Relaxed structures: P-4m2 Si3Ge(112) [diamond structure (110)] on P-4m2 AlGaAs2(112) [zincblende (110)]

1 cell of Si3Ge(112) on 1 of AlGaAs2(112), with [1-10] along [1-10]; the film is strained by +3.3% and +3.2% in the plane and −1.5% along its normal. The learned potential PET-MAD placed the film on the substrate, for up to three pairs of terminations. DFT then relaxed up to 6 Å on each side of the interface, with the rest of the substrate held and the rest of the film rigid, and the same atoms of each slab alone.

The strained slab of P-4m2 Si3Ge(112) [diamond structure (110)] alone (Ge12H4Si36), relaxed in r2SCAN+rVV10:
52
Lattice="5.6511 0 0 0 8.0066 0 0 0 35.84" pbc="T T F"
Ge 1.447 3.985 6.757
Si 1.61 7.947 6.999
Si 2.6 1.994 7.535
Si 2.657 5.928 7.563
Si 0.155 7.939 8.844
Ge 4.518 1.982 8.872
Si 0.231 3.986 8.882
Si 4.518 5.939 8.911
Si 2.977 1.979 10.795
Si 1.596 3.951 10.8
Si 2.968 5.937 10.77
Ge 1.59 7.968 10.779
Si 4.41 1.955 12.706
Si 0.157 3.92 12.697
Ge 4.441 5.96 12.705
Si 0.159 7.998 12.714
Si 2.982 1.927 14.605
Ge 1.615 3.967 14.614
Si 2.985 6.006 14.623
Si 1.584 7.969 14.615
Ge 4.441 1.975 16.523
Si 0.159 4.014 16.532
Si 4.41 5.977 16.524
Si 0.157 7.942 16.514
Si 2.985 2.022 18.441
Si 1.584 3.985 18.433
Si 2.982 5.949 18.423
Ge 1.615 7.989 18.432
Si 0.159 0.029 20.35
Si 4.41 1.992 20.342
Si 0.157 3.957 20.332
Ge 4.441 5.997 20.34
Si 2.982 1.965 22.241
Ge 1.615 4.005 22.249
Si 1.584 0 22.251
Si 2.985 6.044 22.259
Si 4.42 6.011 24.147
Si 0.158 7.981 24.143
Ge 4.431 2.001 24.16
Si 0.156 4.034 24.169
Si 1.607 4.016 26.045
Si 2.983 5.989 26.037
Ge 1.606 0.002 26.07
Si 2.962 2.034 26.07
Si 0.1 0.036 27.932
Si 4.45 2.032 27.9
Si 0.152 3.994 27.901
Ge 4.46 6.003 27.916
H 0.905 0.037 29.192
H 3.666 2.059 29.172
H 0.947 3.991 29.168
H 3.621 5.981 29.207
